Relaxed structures: AlN

In AlN, a fraction x of the Al atoms was replaced by Ga. Every composition used one cell of 8 atoms with 4 of these sites, and the atoms and the lattice relaxed.

AlN (F-43m), relaxed in MS0 (VASP):
{"group": "F-43m", "cell": {"a": 4.369}, "sites": [["Al", "4a", 0, 0, 0], ["N", "4d", 0.25, 0.25, 0.75]]}

Al3GaN4 (P-43m), relaxed in r2SCAN (VASP):
{"group": "P-43m", "cell": {"a": 4.401}, "sites": [["Al", "3c", 0, 0.5, 0.5], ["Ga", "1a", 0, 0, 0], ["N", "4e", 0.2559, 0.2559, 0.7441]]}

Al3GaN4 (P-43m), relaxed in MS0 (VASP):
{"group": "P-43m", "cell": {"a": 4.399}, "sites": [["Al", "3c", 0, 0.5, 0.5], ["Ga", "1a", 0, 0, 0], ["N", "4e", 0.2556, 0.2556, 0.7444]]}

AlGaN2 (P-4m2), relaxed in r2SCAN (VASP):
{"group": "P-4m2", "cell": {"a": 3.14, "c": 4.425}, "sites": [["Al", "1c", 0.5, 0.5, 0.5], ["Ga", "1a", 0, 0, 0], ["N", "2g", 0, 0.5, 0.7383]]}

AlGaN2 (P-4m2), relaxed in MS0 (VASP):
{"group": "P-4m2", "cell": {"a": 3.139, "c": 4.415}, "sites": [["Al", "1c", 0.5, 0.5, 0.5], ["Ga", "1a", 0, 0, 0], ["N", "2g", 0, 0.5, 0.7392]]}

AlGa3N4 (P-43m), relaxed in MS0 (VASP):
{"group": "P-43m", "cell": {"a": 4.461}, "sites": [["Al", "1b", 0.5, 0.5, 0.5], ["Ga", "3d", 0, 0, 0.5], ["N", "4e", 0.2552, 0.2552, 0.2552]]}

GaN (F-43m), relaxed in MS0 (VASP):
{"group": "F-43m", "cell": {"a": 4.491}, "sites": [["Ga", "4a", 0, 0, 0], ["N", "4d", 0.25, 0.25, 0.75]]}
